Relaxed structures: P63/mmc Mg(10-11) on P-3m1 Sm2O2S(01-11)

3 cells of Mg(10-11) on 2 of Sm2O2S(01-11), with [01-1-1] along [1-213]; the film is strained by +4.2% and +1.0% in the plane and −2.0% along its normal. The learned potential PET-MAD placed the film on the substrate, for up to three pairs of terminations. DFT then relaxed up to 6 Å on each side of the interface, with the rest of the substrate held and the rest of the film rigid, and the same atoms of each slab alone.

The interface (Mg30O24S12Sm24), relaxed in r2SCAN+rVV10:
90
Lattice="-1.946 7.5179 0 -7.7838 0 0 0 0 40.96" pbc="T T F"
O -7.784 3.267 6.598
O -3.892 3.267 6.598
Sm -5.839 2.297 7.139
Sm -1.947 2.297 7.139
S -5.836 7.441 7.139
S -1.944 7.441 7.139
Sm -7.785 5.283 7.529
Sm -3.893 5.283 7.529
O -5.838 4.319 8.205
O -1.946 4.319 8.205
O -5.836 1.729 9.296
O -1.944 1.729 9.296
Sm -7.784 0.71 9.945
Sm -3.892 0.71 9.945
S -7.785 6.01 10.177
S -3.893 6.01 10.177
Sm -5.836 3.784 10.345
Sm -1.944 3.784 10.345
O -7.782 2.792 11
O -3.89 2.792 11
O -7.784 0.251 12.15
O -3.892 0.251 12.15
Sm -7.784 6.726 12.884
Sm -3.892 6.726 12.884
S -5.838 4.533 13.041
S -1.946 4.533 13.041
Sm -7.784 2.341 13.198
Sm -3.892 2.341 13.198
O -5.838 1.298 13.932
O -1.946 1.298 13.932
O -7.784 6.258 15.162
O -3.892 6.258 15.162
Sm -5.838 5.215 15.896
Sm -1.946 5.215 15.896
S -7.784 3.022 16.053
S -3.892 3.022 16.053
Sm -5.838 0.83 16.211
Sm -1.946 0.83 16.211
O -5.838 7.305 16.945
O -1.946 7.305 16.945
O -5.843 4.749 18.165
O -1.943 4.744 18.172
Sm -7.781 3.704 18.89
Sm -3.897 3.704 18.883
S -5.837 1.509 19.073
S -1.949 1.513 19.063
Sm -5.844 6.838 19.229
Sm -1.942 6.836 19.235
O -3.903 5.789 19.937
O -7.776 5.784 19.956
O -3.903 3.216 21.137
O -7.772 3.216 21.154
Sm -5.844 2.2 21.909
Sm -1.948 2.159 21.857
S -3.89 0.016 22.149
S -1.956 7.509 22.066
Sm -7.793 5.286 22.211
Sm -3.88 5.299 22.184
O -1.951 4.226 22.893
O -5.826 4.304 22.944
Mg -4.088 1.04 24.758
Mg -2.197 3.806 24.836
Mg -5.628 4.154 24.944
Mg -7.521 1.676 25.311
Mg -8.218 6.467 25.387
Mg -3.549 6.685 25.568
Mg -2.234 1.684 27.3
Mg -7.994 4.116 27.333
Mg -6.047 6.61 27.407
Mg -5.439 2.11 27.674
Mg -3.485 4.543 27.768
Mg -9.361 7.153 27.961
Mg -7.947 2.042 29.807
Mg -6.001 4.548 29.807
Mg -4.055 7.054 29.807
Mg -5.337 0.02 30.221
Mg -3.391 2.526 30.221
Mg -1.445 5.032 30.221
Mg -5.883 2.45 32.154
Mg -3.937 4.956 32.154
Mg -1.991 7.462 32.154
Mg -3.274 0.427 32.603
Mg -1.328 2.933 32.603
Mg -7.166 5.439 32.603
Mg -5.784 0.362 34.559
Mg -3.838 2.868 34.559
Mg -1.892 5.374 34.559
Mg -1.179 0.814 34.924
Mg -7.017 3.32 34.924
Mg -5.071 5.826 34.924

The strained slab of P63/mmc Mg(10-11) alone (Mg30), relaxed in r2SCAN+rVV10:
30
Lattice="-1.946 7.5179 0 -7.7838 0 0 0 0 23.04" pbc="T T F"
Mg -4.324 1.219 6.435
Mg -2.378 3.725 6.435
Mg -8.216 6.231 6.435
Mg -7.478 1.656 6.83
Mg -5.532 4.162 6.83
Mg -3.586 6.668 6.83
Mg -2.24 1.616 8.822
Mg -8.078 4.122 8.822
Mg -6.132 6.628 8.822
Mg -5.443 2.087 9.307
Mg -3.497 4.593 9.307
Mg -9.334 7.099 9.307
Mg -7.957 2.027 11.312
Mg -6.011 4.533 11.312
Mg -4.065 7.039 11.312
Mg -5.347 0.005 11.727
Mg -3.401 2.511 11.727
Mg -1.455 5.017 11.727
Mg -5.893 2.435 13.659
Mg -3.947 4.941 13.659
Mg -2.001 7.447 13.659
Mg -3.284 0.412 14.109
Mg -1.338 2.918 14.109
Mg -7.176 5.424 14.109
Mg -5.794 0.347 16.065
Mg -3.848 2.853 16.065
Mg -1.902 5.359 16.065
Mg -1.19 0.799 16.429
Mg -7.027 3.305 16.429
Mg -5.082 5.811 16.429
